Relaxed surfaces of MgSiO3 (P-1)

Miller indices refer to the conventional cell with roughly a = 6.6 Å, b = 7.4 Å, c = 13.8 Å, alpha = 103.1°, beta = 90.4°, gamma = 93.9°. A slab's termination, or an adsorbate's site, needn't be the most stable one. Unless it was free, the lattice is the bulk crystal's, which may come from another functional.

A (010) slab (24 Mg, 72 O and 24 Si atoms), relaxed in r2SCAN:
120
Lattice="6.5747 0 0 0.0975 13.8044 0 0 0 29.6205" pbc="T T F"
O 1.28 3.634 7.202
O 1.3 10.278 7.248
Mg 6.035 3.571 7.881
Mg 6.057 10.183 7.944
O 4.009 3.617 8.129
O 4.055 10.156 8.142
Si 2.392 3.56 8.303
Si 2.443 10.148 8.316
O 6.115 1.969 8.996
O 6.178 8.559 9.067
O 6.152 5.035 9.207
O 2.268 8.721 9.2
O 2.222 2.181 9.251
O 6.118 11.627 9.288
O 2.222 4.835 9.419
O 1.22 13.681 9.389
O 2.272 11.378 9.47
Mg 4.28 1.833 9.738
Mg 4.307 8.47 9.716
Si 0.827 1.409 9.791
Mg 4.28 4.967 9.835
Mg 4.276 11.638 10.007
Si 0.894 12.202 9.951
Si 0.86 8.434 10.073
Si 0.821 5.321 10.174
O 1.041 6.886 10.588
O 4.284 0.176 10.745
O 4.312 6.771 10.751
O 4.313 3.318 10.984
O 4.291 9.801 11.076
O 0.684 1.555 11.389
O 0.801 9.266 11.4
O 0.807 12.209 11.558
O 0.688 4.755 11.667
O 3.939 11.983 12.097
Si 4.2 6.663 12.35
Si 4.233 13.571 12.282
Si 4.12 3.591 12.534
Si 4.181 10.435 12.517
Mg 0.665 3.099 12.633
O 3.778 5.148 12.688
Mg 0.807 10.608 12.738
Mg 0.784 13.778 12.715
Mg 0.874 6.617 12.759
O 2.877 7.445 12.942
O 2.761 0.317 13.009
O 2.761 2.907 13.166
O 5.331 0.009 13.349
O 5.492 6.985 13.272
O 2.81 10.021 13.351
O 5.383 3.235 13.478
O 5.456 10.32 13.495
Si 2.527 1.554 14.079
Si 2.576 8.572 14.126
O 0.921 1.547 14.182
O 0.983 5.251 14.333
O 1.02 8.395 14.339
O 0.963 12.092 14.323
Mg 5.681 8.548 14.715
Mg 5.566 1.607 14.798
Mg 5.555 5.132 14.822
Mg 5.536 11.995 14.905
O 3.563 1.488 15.288
O 3.68 8.451 15.298
O 3.623 12.148 15.282
O 3.625 5.191 15.438
Si 2.019 5.185 15.542
Si 2.067 11.971 15.495
O 5.737 3.504 16.143
O 5.762 10.223 16.125
O 5.789 6.73 16.271
O 1.833 10.522 16.27
O 5.726 13.558 16.348
O 1.784 3.832 16.454
O 1.784 6.422 16.612
O 1.767 13.098 16.679
Mg 3.672 0.122 16.861
O 0.767 1.591 16.933
Mg 3.86 6.765 16.905
Mg 3.836 9.935 16.882
Mg 3.88 3.64 16.988
Si 0.426 3.148 17.087
Si 0.462 10.108 17.103
Si 0.345 0.076 17.271
Si 0.411 6.973 17.339
O 0.704 8.56 17.524
O 3.857 1.984 17.953
O 3.836 8.334 18.063
O 3.861 5.184 18.232
O 3.842 11.277 18.22
O 0.352 10.742 18.544
O 0.233 3.421 18.637
O 0.261 6.563 18.876
O 0.331 13.772 18.869
O 3.602 13.658 19.032
Si 3.725 1.418 19.446
Si 3.783 12.109 19.548
Mg 0.367 8.905 19.614
Si 3.749 8.341 19.669
Mg 0.265 1.772 19.785
Si 3.719 5.33 19.83
Mg 0.266 4.906 19.883
Mg 0.336 12.073 19.905
O 2.324 1.904 20.202
O 3.423 6.862 20.232
O 2.371 9.166 20.151
O 5.099 8.917 20.332
O 4.968 1.704 20.413
O 2.323 4.558 20.369
O 2.375 11.822 20.42
O 5.005 4.77 20.625
O 5.04 11.984 20.553
Si 2.153 3.179 21.317
Si 2.2 10.395 21.305
O 0.537 3.122 21.491
O 0.588 10.388 21.478
Mg 5.085 3.167 21.739
Mg 5.161 10.36 21.676
O 3.265 3.105 22.418
O 3.343 10.266 22.373
